Relaxed structures: Fm-3m BaSe(100) on P3221 SiO2(10-11)

3 cells of BaSe(100) on 2 of SiO2(10-11), with [011] along [1-210]; the film is strained by +4.3% and −2.4% in the plane and −0.1% along its normal. The learned potential PET-MAD placed the film on the substrate, for up to three pairs of terminations. DFT then relaxed up to 6 Å on each side of the interface, with the rest of the substrate held and the rest of the film rigid, and the same atoms of each slab alone.

The interface (18 Ba, 72 O, 18 Se and 36 Si atoms), relaxed in r2SCAN+rVV10:
144
Lattice="4.874 0 0 0 13.6808 0 0 0 50.4" pbc="T T F"
O 3.217 0.142 6.614
O 0.78 6.982 6.614
O 3.179 5.485 6.761
O 0.743 12.325 6.761
Si 2.142 6.693 7.224
Si 4.579 13.533 7.224
O 1.702 3.316 7.346
O 4.139 10.157 7.346
Si 2.88 4.304 7.804
Si 0.443 11.144 7.804
O 0.51 1.047 7.958
O 2.947 7.887 7.958
Si 0.67 2.579 8.352
O 4.133 3.442 8.368
Si 3.107 9.419 8.352
O 1.696 10.282 8.368
O 1.983 5.482 8.803
O 4.42 12.323 8.803
O 1.455 2.608 9.801
O 3.892 9.449 9.801
O 3.413 0.697 10.172
Si 1.172 5.924 10.193
O 0.976 7.538 10.172
Si 3.609 12.764 10.193
O 4.59 5.261 10.394
O 2.153 12.101 10.394
Si 2.519 1.904 10.811
Si 0.082 8.745 10.811
O 3.544 3.045 11.39
O 2.13 5.372 11.369
O 1.107 9.886 11.39
O 4.567 12.213 11.369
Si 3.569 4.657 11.517
Si 1.132 11.497 11.517
O 1.675 1.264 12.027
O 4.112 8.105 12.027
O 4.112 5.041 12.985
O 1.675 11.881 12.985
Si 1.132 1.648 13.495
Si 3.569 8.488 13.495
O 1.107 3.26 13.621
O 3.544 10.1 13.621
O 4.529 1.033 13.69
O 2.092 7.874 13.69
Si 0.173 4.455 14.166
Si 2.61 11.295 14.166
O 2.092 1.036 14.643
O 4.529 7.876 14.643
O 1.107 5.65 14.711
O 3.544 12.49 14.711
Si 3.569 0.421 14.838
Si 1.132 7.262 14.838
O 4.112 3.869 15.348
O 1.675 10.709 15.348
O 4.112 0.805 16.306
O 1.675 7.645 16.306
Si 3.569 4.253 16.816
Si 1.132 11.093 16.816
O 3.544 5.864 16.943
O 1.107 12.705 16.943
O 2.092 3.638 17.011
O 4.529 10.478 17.011
Si 0.173 0.219 17.488
Si 2.61 7.059 17.488
O 1.107 1.414 18.033
O 4.529 3.641 17.965
O 3.544 8.255 18.033
O 2.092 10.481 17.965
Si 1.132 3.026 18.16
Si 3.569 9.866 18.16
O 1.675 6.474 18.67
O 4.112 13.314 18.67
O 1.675 3.41 19.628
O 4.112 10.25 19.628
Si 1.018 6.829 20.094
Si 3.638 0.032 20.164
O 4.398 6.217 20.233
O 3.578 1.646 20.343
O 1.034 8.433 20.25
O 2.138 13.174 20.327
Si 2.556 2.796 20.836
Si 0.244 9.728 20.788
O 1.94 6.171 21.24
O 1.289 10.887 21.16
O 4.609 13.059 21.286
O 3.454 4.007 21.414
Si 3.443 5.628 21.41
Si 1.239 12.472 21.463
O 1.524 2.205 21.952
O 4.35 9.343 22.145
O 3.981 6.119 22.837
O 1.832 12.756 22.922
Si 0.859 2.61 23.364
O 0.846 4.207 23.511
O 4.25 2.007 23.62
Si 3.934 9.521 23.687
O 2.635 8.573 23.797
O 3.553 11.043 24.049
Si 4.783 5.449 24.059
Si 2.465 12.236 24.345
O 1.113 6.497 24.452
O 1.769 1.997 24.575
O 0.247 8.987 24.707
Si 3.302 1.496 24.839
Si 1.563 7.988 24.834
O 3.331 13.564 24.871
O 4 5.025 25.353
O 1.332 11.874 25.374
Ba 1.647 4.745 26.599
Se 2.601 7.794 26.843
Se 3.701 2.295 26.929
Ba 1 0.084 27.135
Ba 0.696 10.164 27.254
Se 3.323 11.985 27.881
Se 0.931 4.937 30.243
Ba 3.287 7.27 30.497
Se 0.915 0.475 30.649
Ba 3.373 2.632 30.555
Se 0.851 9.468 30.642
Ba 3.302 11.815 30.817
Ba 0.895 0.396 33.907
Se 3.332 2.676 33.907
Ba 0.895 4.956 33.907
Se 3.332 7.237 33.907
Ba 0.895 9.517 33.907
Se 3.332 11.797 33.907
Se 0.895 0.396 37.207
Ba 3.332 2.676 37.207
Se 0.895 4.956 37.207
Ba 3.332 7.237 37.207
Se 0.895 9.517 37.207
Ba 3.332 11.797 37.207
Ba 0.899 0.402 40.516
Se 3.332 2.682 40.51
Ba 0.899 4.962 40.516
Se 3.332 7.243 40.51
Ba 0.899 9.522 40.516
Se 3.332 11.803 40.51
Ba 3.334 2.681 43.73
Ba 3.334 7.241 43.73
Ba 3.334 11.802 43.73
Se 0.896 0.402 43.754
Se 0.896 4.962 43.754
Se 0.896 9.522 43.754

The strained slab of Fm-3m BaSe(100) alone (18 Ba and 18 Se atoms), relaxed in r2SCAN+rVV10:
36
Lattice="4.874 0 0 0 13.6808 0 0 0 30.24" pbc="T T F"
Ba 0.88 0.379 6.947
Se 3.316 2.661 6.923
Ba 0.88 4.939 6.947
Se 3.316 7.221 6.923
Ba 0.88 9.5 6.947
Se 3.316 11.781 6.923
Se 0.878 0.38 10.167
Ba 3.316 2.658 10.161
Se 0.878 4.94 10.167
Ba 3.316 7.218 10.161
Se 0.878 9.5 10.167
Ba 3.316 11.778 10.161
Ba 0.878 0.374 13.469
Se 3.315 2.655 13.469
Ba 0.878 4.935 13.469
Se 3.315 7.215 13.469
Ba 0.878 9.495 13.469
Se 3.315 11.775 13.469
Se 0.878 0.374 16.77
Ba 3.315 2.655 16.77
Se 0.878 4.935 16.77
Ba 3.315 7.215 16.77
Se 0.878 9.495 16.77
Ba 3.315 11.775 16.77
Ba 0.882 0.38 20.079
Se 3.315 2.661 20.073
Ba 0.882 4.94 20.079
Se 3.315 7.221 20.073
Ba 0.882 9.501 20.079
Se 3.315 11.781 20.073
Se 0.879 0.38 23.317
Ba 3.317 2.659 23.292
Se 0.879 4.94 23.317
Ba 3.317 7.219 23.292
Se 0.879 9.5 23.317
Ba 3.317 11.78 23.292

The interface (18 Ba, 72 O, 18 Se and 36 Si atoms), relaxed in r2SCAN+rVV10:
144
Lattice="4.874 0 0 0 13.6808 0 0 0 53.76" pbc="T T F"
O 4.256 2.595 7.252
O 1.819 9.435 7.252
Si 3.633 3.105 8.545
Si 1.196 9.945 8.545
O 3.651 4.836 8.744
O 1.214 11.677 8.744
O 2.072 2.795 8.932
O 4.509 9.635 8.932
Si 3.029 5.871 9.707
Si 0.592 12.712 9.707
O 1.151 0.482 9.803
O 3.588 7.322 9.803
O 4.458 2.668 9.941
O 2.021 9.509 9.941
Si 1.095 2.146 9.994
Si 3.532 8.986 9.994
O 1.733 5.514 10.55
O 4.17 12.354 10.55
O 1.631 2.411 11.502
O 4.068 9.251 11.502
Si 1.123 5.906 12.024
Si 3.56 12.747 12.024
O 3.544 0.659 12.127
O 4.487 5.304 12.119
O 1.107 7.499 12.127
O 2.05 12.145 12.119
Si 2.595 1.862 12.653
Si 0.158 8.702 12.653
O 2.075 5.252 13.139
O 4.512 12.092 13.139
O 3.544 3.045 13.198
O 1.107 9.886 13.198
Si 3.569 4.657 13.325
Si 1.132 11.497 13.325
O 1.675 1.264 13.835
O 4.112 8.105 13.835
O 4.112 5.041 14.793
O 1.675 11.881 14.793
Si 1.132 1.648 15.303
Si 3.569 8.488 15.303
O 1.107 3.26 15.43
O 3.544 10.1 15.43
O 4.529 1.033 15.498
O 2.092 7.874 15.498
Si 0.173 4.455 15.975
Si 2.61 11.295 15.975
O 2.092 1.036 16.451
O 1.107 5.65 16.52
O 4.529 7.876 16.451
O 3.544 12.49 16.52
Si 3.569 0.421 16.646
Si 1.132 7.262 16.646
O 4.112 3.869 17.156
O 1.675 10.709 17.156
O 4.112 0.805 18.115
O 1.675 7.645 18.115
Si 3.569 4.253 18.625
Si 1.132 11.093 18.625
O 2.092 3.638 18.82
O 3.544 5.864 18.751
O 4.529 10.478 18.82
O 1.107 12.705 18.751
Si 0.173 0.219 19.296
Si 2.61 7.059 19.296
O 1.107 1.414 19.841
O 4.529 3.641 19.773
O 3.544 8.255 19.841
O 2.092 10.481 19.773
Si 1.132 3.026 19.968
Si 3.569 9.866 19.968
O 1.675 6.474 20.478
O 4.112 13.314 20.478
O 1.675 3.41 21.436
O 4.112 10.25 21.436
Si 0.996 6.94 21.858
Si 3.657 0.049 21.974
O 3.655 1.679 22.001
O 4.353 6.371 21.96
O 1.109 8.507 22.066
O 2.172 13.18 22.208
Si 2.657 2.794 22.567
Si 0.211 9.768 22.636
O 3.541 4.09 23.002
O 1.206 10.938 23.055
O 4.637 13.159 23.107
Si 3.511 5.659 23.152
O 1.877 6.225 23.208
Si 1.232 12.535 23.367
O 1.758 2.225 23.754
O 4.218 9.189 23.852
O 4.278 6.096 24.498
O 1.763 12.833 24.833
Si 0.956 5.895 24.907
O 1.424 4.409 25.086
Si 1.241 2.759 25.203
Si 3.732 9.712 25.335
O 4.564 2.433 25.363
O 3.844 11.316 25.359
O 2.193 9.27 25.478
O 1.444 6.929 25.947
Si 2.834 12.453 26.035
O 3.757 0.092 26.218
O 2.181 2.22 26.353
O 4.635 8.917 26.421
Si 3.715 1.681 26.587
Si 1.339 8.485 26.624
Se 1.928 11.721 27.884
O 4.296 1.985 27.995
O 1.758 8.458 28.116
Ba 4.092 8.02 29.461
Ba 4.34 13.476 29.491
Ba 4.253 3.675 29.971
Se 1.763 5.856 29.965
Se 1.87 1.535 30.301
Se 4.219 8.496 32.892
Ba 1.784 6.104 33.132
Se 4.242 12.874 33.159
Ba 1.802 1.557 33.311
Se 4.232 3.867 33.309
Ba 1.796 10.722 33.273
Se 1.794 1.573 36.508
Ba 4.231 3.853 36.508
Se 1.794 6.133 36.508
Ba 4.231 8.414 36.508
Se 1.794 10.694 36.508
Ba 4.231 12.974 36.508
Ba 1.794 1.573 39.808
Se 4.231 3.853 39.808
Ba 1.794 6.133 39.808
Se 4.231 8.414 39.808
Ba 1.794 10.694 39.808
Se 4.231 12.974 39.808
Se 1.795 1.579 43.111
Ba 4.235 3.859 43.117
Se 1.795 6.139 43.111
Ba 4.235 8.419 43.117
Se 1.795 10.7 43.111
Ba 4.235 12.979 43.117
Ba 1.796 1.578 46.331
Ba 1.796 6.138 46.331
Ba 1.796 10.698 46.331
Se 4.232 3.859 46.355
Se 4.232 8.419 46.355
Se 4.232 12.979 46.355
